Relaxed structures: C2/m MgV2O6(001) on P3221 SiO2(01-11)

4 cells of MgV2O6(001) on 2 of SiO2(01-11), with [1-30] along [1-213]; the film is strained by +4.8% and −0.8% in the plane and −1.5% along its normal. The learned potential PET-MAD placed the film on the substrate, for up to three pairs of terminations. DFT then relaxed up to 6 Å on each side of the interface, with the rest of the substrate held and the rest of the film rigid, and the same atoms of each slab alone.

The strained slab of C2/m MgV2O6(001) alone (12 Mg, 72 O and 24 V atoms), relaxed in r2SCAN+rVV10:
108
Lattice="-2.437 6.8404 0 -9.748 0 0 0 0 30.72" pbc="T T F"
O -4.297 1.52 6.588
O -7.343 3.23 6.588
O -10.39 4.94 6.589
O -3.688 6.65 6.589
V -2.889 0.463 7.222
V -5.935 2.173 7.221
V -8.981 3.883 7.222
V -2.279 5.593 7.222
O -6.661 0.809 7.729
O -9.708 2.519 7.729
O -3.006 4.229 7.729
O -6.052 5.939 7.729
O -2.442 1.311 8.591
O -5.488 3.021 8.591
O -8.534 4.731 8.592
O -11.58 6.441 8.591
Mg -10.186 1.408 9.35
Mg -3.484 3.117 9.349
Mg -6.53 4.827 9.35
Mg -9.576 6.538 9.35
O -8.156 1.596 10.048
O -1.454 3.307 10.047
O -4.5 5.017 10.047
O -7.547 6.727 10.047
O -0.934 0.393 11.036
O -3.98 2.103 11.036
O -7.026 3.813 11.036
O -10.073 5.523 11.036
V -4.699 0.653 11.468
V -7.745 2.363 11.468
V -10.792 4.073 11.468
V -4.09 5.783 11.468
O -6.355 1.266 11.999
O -9.401 2.976 11.999
O -2.7 4.686 11.999
O -5.746 6.396 11.999
O -8.568 0.837 12.739
O -1.867 2.547 12.739
O -4.913 4.258 12.739
O -7.959 5.968 12.739
V -10.221 1.438 13.263
V -3.519 3.148 13.263
V -6.566 4.858 13.263
V -9.612 6.568 13.263
O -4.218 1.672 13.674
O -7.264 3.382 13.674
O -10.31 5.092 13.674
O -3.609 6.802 13.674
O -6.79 0.5 14.7
O -9.837 2.21 14.7
O -3.135 3.921 14.7
O -6.181 5.631 14.7
Mg -4.725 0.68 15.364
Mg -7.771 2.391 15.364
Mg -10.817 4.101 15.364
Mg -4.115 5.811 15.364
O -2.659 0.852 16.027
O -5.705 2.562 16.027
O -8.751 4.273 16.027
O -11.798 5.983 16.027
O -8.277 1.393 17.052
O -1.576 3.103 17.052
O -4.622 4.813 17.052
O -7.668 6.523 17.052
V -2.272 1.627 17.464
V -5.319 3.337 17.464
V -8.365 5.047 17.464
V -11.411 6.757 17.464
O -0.88 0.517 17.986
O -3.926 2.227 17.986
O -6.973 3.937 17.986
O -10.019 5.647 17.986
O -3.093 0.088 18.725
O -6.14 1.798 18.725
O -9.186 3.508 18.725
O -2.484 5.218 18.725
V -4.743 0.7 19.26
V -7.79 2.41 19.26
V -10.836 4.12 19.26
V -4.134 5.83 19.26
O -8.513 0.962 19.69
O -1.811 2.672 19.69
O -4.857 4.382 19.69
O -7.904 6.092 19.69
O -4.337 1.464 20.679
O -7.383 3.175 20.679
O -10.43 4.885 20.679
O -3.728 6.595 20.679
Mg -2.312 1.658 21.381
Mg -5.358 3.368 21.381
Mg -8.404 5.078 21.381
Mg -11.45 6.788 21.381
O -7.012 0.028 22.147
O -10.058 1.738 22.147
O -3.356 3.448 22.147
O -6.403 5.158 22.147
O -2.789 0.54 22.995
O -5.835 2.25 22.995
O -8.881 3.96 22.995
O -2.18 5.67 22.995
V -6.561 0.889 23.509
V -9.607 2.599 23.509
V -2.905 4.309 23.509
V -5.951 6.02 23.509
O -8.196 1.548 24.148
O -1.494 3.258 24.148
O -4.54 4.968 24.148
O -7.587 6.678 24.148
